Relaxed structures: P21/m HfTe3(001) on P-3m1 MgCl2(0001)

5 cells of HfTe3(001) on 10 of MgCl2(0001), with [1-20] along [5-4-10]; the film is strained by +0.7% and −3.1% in the plane and +1.1% along its normal. The learned potential PET-MAD placed the film on the substrate, for up to three pairs of terminations. DFT then relaxed up to 6 Å on each side of the interface, with the rest of the substrate held and the rest of the film rigid, and the same atoms of each slab alone.

The interface (80 Cl, 20 Hf, 40 Mg and 60 Te atoms), relaxed in r2SCAN+rVV10:
200
Lattice="-1.8074 9.3914 0 -10.8443 -6.261 0 0 0 56" pbc="T T F"
Cl -10.848 -2.091 7.596
Cl -7.233 -2.091 7.596
Cl -9.04 1.04 7.596
Cl -5.426 1.04 7.596
Cl -1.811 1.04 7.596
Cl -10.848 4.17 7.596
Cl -7.233 4.17 7.596
Cl -3.618 4.17 7.596
Cl -5.426 7.301 7.596
Cl -1.811 7.301 7.596
Mg -9.043 -3.135 8.975
Mg -5.429 -3.135 8.975
Mg -10.851 -0.005 8.975
Mg -7.236 -0.005 8.975
Mg -3.621 -0.005 8.975
Mg -0.007 -0.005 8.975
Mg -9.043 3.126 8.975
Mg -5.429 3.126 8.975
Mg -1.814 3.126 8.975
Mg -3.621 6.256 8.975
Cl -10.849 -4.178 10.339
Cl -9.042 -1.048 10.339
Cl -5.427 -1.048 10.339
Cl -10.849 2.082 10.339
Cl -7.234 2.082 10.339
Cl -3.62 2.082 10.339
Cl -9.042 5.213 10.339
Cl -5.427 5.213 10.339
Cl -1.812 5.213 10.339
Cl -3.62 8.343 10.339
Cl -9.037 -5.218 13.432
Cl -10.844 -2.087 13.432
Cl -7.23 -2.087 13.432
Cl -3.615 -2.087 13.432
Cl -9.037 1.044 13.432
Cl -5.422 1.044 13.432
Cl -1.807 1.044 13.432
Cl -7.229 4.174 13.432
Cl -3.615 4.174 13.432
Cl -1.807 7.304 13.432
Mg -9.037 -3.131 14.799
Mg -5.422 -3.13 14.799
Mg -10.844 0 14.799
Mg -7.229 0 14.799
Mg -3.615 0 14.799
Mg 0 0 14.799
Mg -9.037 3.131 14.799
Mg -5.422 3.131 14.799
Mg -1.807 3.131 14.799
Mg -3.615 6.261 14.799
Cl -10.844 -4.174 16.165
Cl -7.23 -4.174 16.165
Cl -9.037 -1.043 16.165
Cl -5.422 -1.043 16.165
Cl -1.807 -1.044 16.165
Cl -10.844 2.087 16.165
Cl -7.229 2.087 16.165
Cl -3.615 2.087 16.165
Cl -5.422 5.218 16.165
Cl -1.807 5.218 16.165
Cl -9.037 -5.218 19.277
Cl -10.844 -2.087 19.277
Cl -7.23 -2.087 19.277
Cl -3.615 -2.087 19.277
Cl -9.037 1.044 19.277
Cl -5.422 1.044 19.277
Cl -1.807 1.044 19.277
Cl -7.229 4.174 19.277
Cl -3.615 4.174 19.277
Cl -1.807 7.304 19.277
Mg -9.037 -3.131 20.643
Mg -5.422 -3.13 20.643
Mg -10.844 0 20.643
Mg -7.229 0 20.643
Mg -3.615 0 20.643
Mg 0 0 20.643
Mg -9.037 3.131 20.643
Mg -5.422 3.131 20.643
Mg -1.807 3.131 20.643
Mg -3.615 6.261 20.643
Cl -10.844 -4.174 22.009
Cl -7.23 -4.174 22.009
Cl -9.037 -1.043 22.009
Cl -5.422 -1.043 22.009
Cl -1.807 -1.044 22.009
Cl -10.844 2.087 22.009
Cl -7.229 2.087 22.009
Cl -3.615 2.087 22.009
Cl -5.422 5.218 22.009
Cl -1.807 5.218 22.009
Cl -9.032 -5.214 25.056
Cl -10.847 -2.092 25.057
Cl -7.207 -2.075 25.083
Cl -3.611 -2.079 25.123
Cl -1.819 1.036 25.092
Cl -9.02 1.054 25.064
Cl -5.406 1.054 25.118
Cl -7.206 4.193 25.103
Cl -3.621 4.178 25.11
Cl -1.818 7.302 25.074
Mg -9.033 -3.125 26.42
Mg -10.838 0.005 26.415
Mg -12.646 3.128 26.436
Mg -9.032 3.144 26.433
Mg -5.418 -3.119 26.489
Mg -7.224 0.011 26.457
Mg -3.608 0.001 26.503
Mg -5.416 3.14 26.498
Mg -1.801 3.126 26.452
Mg -3.608 6.263 26.485
Cl -10.831 -4.183 27.799
Cl -7.246 -4.162 27.814
Cl -9.045 -1.038 27.788
Cl -10.83 2.091 27.792
Cl -7.246 2.105 27.831
Cl -1.775 5.213 27.811
Cl -3.586 8.346 27.85
Cl -5.436 -1.031 27.864
Cl -3.598 2.091 27.86
Cl -5.415 5.23 27.874
Te -9.474 3.654 31.442
Te -10.562 -3.217 31.462
Te -3.683 -1.349 31.452
Te -8.708 -1.078 31.507
Te -1.842 0.801 31.454
Te -6.573 1.142 31.461
Te -11.61 1.414 31.474
Te -4.746 3.301 31.457
Te -2.62 5.538 31.482
Te -7.633 5.805 31.463
Hf -7.11 3.474 33.15
Hf -8.196 -3.416 33.159
Hf -11.09 -0.906 33.169
Hf -4.21 0.977 33.151
Hf -3.133 7.867 33.159
Te -10.18 -5.597 34.302
Te -6.2 -1.217 34.303
Te -9.095 1.292 34.304
Te -2.229 3.167 34.303
Te -5.121 5.673 34.302
Te -9.636 -2.16 35.397
Te -2.773 -0.277 35.393
Te -5.661 2.225 35.388
Te -8.55 4.726 35.391
Te -1.691 6.609 35.397
Hf -4.757 -2.468 36.549
Hf -7.649 0.036 36.549
Hf -0.78 1.915 36.549
Hf -10.54 2.541 36.549
Hf -3.672 4.419 36.549
Te -9.254 -4.515 38.244
Te -7.148 -2.312 38.217
Te -5.277 -0.132 38.244
Te -10.04 0.192 38.217
Te -3.172 2.07 38.217
Te -8.169 2.372 38.244
Te -1.301 4.251 38.244
Te -6.064 4.575 38.217
Te -4.193 6.755 38.244
Te -2.087 8.957 38.217
Te -9.615 -2.178 41.637
Te -2.747 -0.299 41.637
Te -5.639 2.205 41.637
Te -8.531 4.71 41.637
Te -1.663 6.588 41.637
Te -4.851 -2.518 41.688
Te -7.743 -0.014 41.688
Te -0.875 1.864 41.688
Te -10.635 2.49 41.688
Te -3.767 4.369 41.688
Hf -7.241 -2.364 43.349
Hf -10.133 0.14 43.349
Hf -3.265 2.018 43.349
Hf -6.157 4.523 43.349
Hf -2.181 8.906 43.349
Te -9.223 -4.544 44.518
Te -5.247 -0.161 44.518
Te -8.139 2.343 44.518
Te -1.271 4.222 44.518
Te -4.163 6.726 44.518
Te -8.684 -1.106 45.561
Te -1.816 0.772 45.561
Te -11.576 1.398 45.561
Te -4.708 3.276 45.561
Te -7.6 5.781 45.561
Hf -10.668 -3.294 46.725
Hf -3.8 -1.416 46.725
Hf -6.692 1.088 46.725
Hf -9.584 3.593 46.725
Hf -2.716 5.471 46.725
Te -10.168 -5.619 48.417
Te -8.28 -3.472 48.41
Te -6.192 -1.236 48.417
Te -11.172 -0.967 48.41
Te -4.304 0.911 48.41
Te -9.084 1.268 48.417
Te -2.216 3.146 48.417
Te -7.196 3.415 48.41
Te -5.107 5.651 48.417
Te -3.22 7.798 48.41

The strained slab of P21/m HfTe3(001) alone (20 Hf and 60 Te atoms), relaxed in r2SCAN+rVV10:
80
Lattice="-1.8074 9.3914 0 -10.8443 -6.261 0 0 0 30.24" pbc="T T F"
Te -10.561 -3.23 6.631
Te -3.693 -1.351 6.631
Te -8.716 -1.084 6.649
Te -1.848 0.795 6.649
Te -6.585 1.153 6.631
Te -11.608 1.421 6.649
Te -4.739 3.299 6.649
Te -9.476 3.657 6.631
Te -2.608 5.536 6.631
Te -7.631 5.803 6.649
Hf -8.196 -3.412 8.336
Hf -11.088 -0.908 8.336
Hf -4.22 0.97 8.336
Hf -7.112 3.475 8.336
Hf -3.136 7.857 8.336
Te -10.181 -5.599 9.484
Te -6.205 -1.216 9.484
Te -9.097 1.288 9.484
Te -2.229 3.167 9.484
Te -5.12 5.671 9.484
Te -9.64 -2.16 10.571
Te -2.772 -0.282 10.571
Te -5.664 2.223 10.571
Te -8.556 4.727 10.571
Te -1.688 6.606 10.571
Hf -4.758 -2.469 11.726
Hf -7.649 0.036 11.726
Hf -0.781 1.914 11.726
Hf -10.541 2.54 11.726
Hf -3.673 4.418 11.726
Te -9.255 -4.516 13.421
Te -7.149 -2.313 13.394
Te -5.279 -0.133 13.421
Te -10.041 0.191 13.394
Te -3.173 2.069 13.394
Te -8.17 2.371 13.421
Te -1.302 4.25 13.421
Te -6.064 4.574 13.394
Te -4.194 6.754 13.421
Te -2.088 8.956 13.394
Te -9.616 -2.178 16.814
Te -2.748 -0.3 16.814
Te -5.64 2.204 16.814
Te -8.532 4.709 16.814
Te -1.664 6.587 16.814
Te -4.853 -2.519 16.865
Te -7.744 -0.015 16.865
Te -0.876 1.863 16.865
Te -10.636 2.489 16.865
Te -3.768 4.368 16.865
Hf -7.242 -2.365 18.526
Hf -10.134 0.139 18.526
Hf -3.266 2.017 18.526
Hf -6.158 4.522 18.526
Hf -2.182 8.905 18.526
Te -9.224 -4.545 19.695
Te -5.248 -0.162 19.695
Te -8.14 2.342 19.695
Te -1.272 4.221 19.695
Te -4.164 6.725 19.695
Te -8.685 -1.107 20.738
Te -1.817 0.771 20.738
Te -11.577 1.397 20.738
Te -4.709 3.275 20.738
Te -7.601 5.78 20.738
Hf -10.669 -3.295 21.902
Hf -3.801 -1.417 21.902
Hf -6.693 1.087 21.902
Hf -9.585 3.592 21.902
Hf -2.717 5.47 21.902
Te -10.169 -5.62 23.594
Te -8.281 -3.473 23.588
Te -6.193 -1.237 23.594
Te -11.173 -0.968 23.588
Te -4.305 0.91 23.588
Te -9.085 1.267 23.594
Te -2.217 3.145 23.594
Te -7.197 3.414 23.588
Te -5.108 5.65 23.594
Te -3.221 7.797 23.588
